Relaxed structures: C2/m NbAs2(20-1) on P63/mmc InSe(0001)

4 cells of NbAs2(20-1) on 7 of InSe(0001), with [010] along [1-100]; the film is strained by +2.7% and +2.4% in the plane and −1.1% along its normal. The learned potential PET-MAD placed the film on the substrate, for up to three pairs of terminations. DFT then relaxed up to 6 Å on each side of the interface, with the rest of the substrate held and the rest of the film rigid, and the same atoms of each slab alone.

The interface (48 As, 42 In, 24 Nb and 42 Se atoms), relaxed in r2SCAN+rVV10:
156
Lattice="0 6.9726 0 -14.0897 -3.4863 0 0 0 50.4" pbc="T T F"
Se -14.083 -1.156 6.77
Se -10.058 -1.156 6.77
Se -6.032 -1.156 6.77
Se -12.07 2.33 6.77
Se -8.045 2.33 6.77
Se -4.019 2.33 6.77
Se -2.006 5.816 6.77
In -12.071 -2.317 8.039
In -14.084 1.17 8.039
In -10.058 1.17 8.039
In -6.033 1.17 8.039
In -2.007 1.17 8.039
In -8.045 4.656 8.039
In -4.02 4.656 8.039
In -12.077 -2.324 10.837
In -10.064 1.162 10.837
In -6.038 1.162 10.837
In -2.013 1.162 10.837
In -8.051 4.648 10.837
In -4.026 4.648 10.837
In 0 4.648 10.837
Se -10.064 -1.162 12.105
Se -6.038 -1.162 12.105
Se -12.077 2.324 12.105
Se -8.051 2.324 12.105
Se -4.026 2.324 12.105
Se 0 2.324 12.105
Se -2.013 5.81 12.105
Se -12.077 -2.324 15.234
Se -10.064 1.162 15.234
Se -6.038 1.162 15.234
Se -2.013 1.162 15.234
Se -8.051 4.648 15.234
Se -4.026 4.648 15.234
Se 0 4.648 15.234
In -10.064 -1.162 16.502
In -6.038 -1.162 16.502
In -12.077 2.324 16.502
In -8.051 2.324 16.502
In -4.026 2.324 16.502
In 0 2.324 16.502
In -2.013 5.81 16.502
In -10.064 -1.162 19.293
In -6.038 -1.162 19.293
In -12.077 2.324 19.293
In -8.051 2.324 19.293
In -4.026 2.324 19.293
In 0 2.324 19.293
In -2.013 5.81 19.293
Se -12.077 -2.324 20.56
Se -10.064 1.162 20.56
Se -6.038 1.162 20.56
Se -2.013 1.162 20.56
Se -8.051 4.648 20.56
Se -4.026 4.648 20.56
Se 0 4.648 20.56
Se -10.064 -1.162 23.689
Se -6.038 -1.162 23.689
Se -12.077 2.324 23.689
Se -8.051 2.324 23.689
Se -4.026 2.324 23.689
Se 0 2.324 23.689
Se -2.013 5.81 23.689
In -6.044 1.161 24.948
In -2.012 1.165 24.941
In -8.045 4.642 24.949
In 0.001 4.647 24.943
In -4.024 4.654 24.944
In -12.078 -2.328 24.951
In -10.067 1.163 24.953
In -12.077 -2.375 27.737
In -10.078 1.137 27.739
In -6.08 1.131 27.732
In -14.069 1.17 27.72
In -2.009 1.182 27.716
In -8.023 4.604 27.732
In -4.03 4.685 27.72
Se -4.057 2.338 28.95
Se -14.08 -1.159 28.992
Se -10.048 -1.21 28.967
Se -6.033 -1.175 29.027
Se -12.079 2.292 29.037
Se -8.075 2.288 29.036
Se -1.994 5.836 28.973
As -10.766 0.08 31.959
As -3.656 1.76 32.027
As -10.743 3.545 31.958
As -3.731 5.235 31.96
As -13.965 1.755 32.145
As -6.91 0.059 32.208
As -6.906 3.576 32.158
As -13.947 -1.725 32.309
Nb -8.846 -1.699 32.814
Nb -1.808 0.009 32.806
Nb -8.857 1.786 32.792
Nb -1.805 3.539 32.824
Nb -11.694 -1.691 33.819
Nb -4.668 0.024 33.831
Nb -11.703 1.793 33.825
Nb -4.672 3.517 33.833
As -6.692 1.781 34.346
As -13.725 0.076 34.372
As -13.729 3.498 34.361
As -6.688 5.247 34.367
As -9.742 0.051 34.657
As -2.704 1.768 34.657
As -9.741 3.538 34.653
As -2.71 5.258 34.661
As -11.423 -1.702 36.542
As -4.381 0.035 36.546
As -11.417 1.784 36.542
As -4.378 3.527 36.545
As -7.437 -1.71 36.784
As -0.392 0.033 36.784
As -7.437 1.776 36.784
As -0.392 3.519 36.784
Nb -9.434 0.038 37.362
Nb -2.389 1.781 37.362
Nb -9.434 3.524 37.362
Nb -2.389 5.267 37.362
Nb -12.333 0.043 38.436
Nb -5.288 1.786 38.436
Nb -12.333 3.529 38.436
Nb -5.288 5.272 38.436
As -7.283 0.04 39.016
As -0.238 1.783 39.016
As -7.283 3.526 39.016
As -0.238 5.269 39.016
As -10.31 -1.7 39.251
As -3.265 0.044 39.251
As -10.31 1.787 39.251
As -3.265 3.53 39.251
As -12.077 0.046 41.114
As -5.032 1.789 41.114
As -12.077 3.532 41.114
As -5.032 5.275 41.114
As -8.046 0.042 41.4
As -1.001 1.785 41.4
As -8.046 3.528 41.4
As -1.001 5.271 41.4
Nb -10.056 -1.7 41.956
Nb -3.011 0.043 41.956
Nb -10.056 1.786 41.956
Nb -3.011 3.529 41.956
Nb -12.937 -1.701 42.981
Nb -5.892 0.042 42.981
Nb -12.937 1.785 42.981
Nb -5.892 3.529 42.981
As -7.828 -1.702 43.528
As -0.784 0.041 43.528
As -7.828 1.785 43.528
As -0.784 3.528 43.528
As -11.055 0.041 43.793
As -4.01 1.784 43.793
As -11.055 3.527 43.793
As -4.01 5.27 43.793

The strained slab of C2/m NbAs2(20-1) alone (48 As and 24 Nb atoms), relaxed in r2SCAN+rVV10:
72
Lattice="0 6.9726 0 -14.0897 -3.4863 0 0 0 25.6" pbc="T T F"
As -10.757 0.027 6.845
As -3.712 1.77 6.845
As -10.757 3.513 6.845
As -3.713 5.257 6.845
As -13.968 -1.712 7.114
As -6.923 0.031 7.114
As -13.968 1.774 7.114
As -6.923 3.517 7.113
Nb -8.874 -1.716 7.71
Nb -1.829 0.027 7.71
Nb -8.874 1.77 7.71
Nb -1.829 3.513 7.71
Nb -11.711 -1.715 8.719
Nb -4.666 0.028 8.719
Nb -11.711 1.771 8.719
Nb -4.666 3.514 8.719
As -13.739 0.025 9.244
As -6.694 1.768 9.244
As -13.739 3.511 9.244
As -6.694 5.254 9.244
As -9.759 0.028 9.557
As -2.714 1.771 9.557
As -9.759 3.514 9.557
As -2.714 5.257 9.557
As -11.438 -1.714 11.439
As -4.393 0.029 11.439
As -11.438 1.773 11.439
As -4.393 3.516 11.439
As -7.452 -1.721 11.68
As -0.407 0.022 11.68
As -7.452 1.766 11.68
As -0.407 3.509 11.68
Nb -9.448 0.027 12.258
Nb -2.403 1.77 12.258
Nb -9.448 3.514 12.258
Nb -2.403 5.257 12.258
Nb -12.347 0.032 13.332
Nb -5.303 1.775 13.332
Nb -12.347 3.519 13.332
Nb -5.303 5.262 13.332
As -7.298 0.03 13.912
As -0.253 1.773 13.912
As -7.298 3.516 13.912
As -0.253 5.259 13.912
As -10.325 -1.71 14.147
As -3.28 0.033 14.147
As -10.325 1.776 14.147
As -3.28 3.52 14.147
As -12.091 0.035 16.01
As -5.047 1.778 16.01
As -12.091 3.522 16.01
As -5.047 5.265 16.01
As -8.061 0.031 16.296
As -1.016 1.775 16.296
As -8.061 3.518 16.296
As -1.016 5.261 16.296
Nb -10.07 -1.71 16.852
Nb -3.025 0.033 16.852
Nb -10.07 1.776 16.852
Nb -3.025 3.519 16.852
Nb -12.952 -1.711 17.877
Nb -5.907 0.032 17.877
Nb -12.952 1.775 17.877
Nb -5.907 3.518 17.877
As -7.843 -1.712 18.424
As -0.798 0.031 18.424
As -7.843 1.774 18.424
As -0.798 3.517 18.424
As -11.07 0.03 18.689
As -4.025 1.773 18.689
As -11.07 3.517 18.689
As -4.025 5.26 18.689
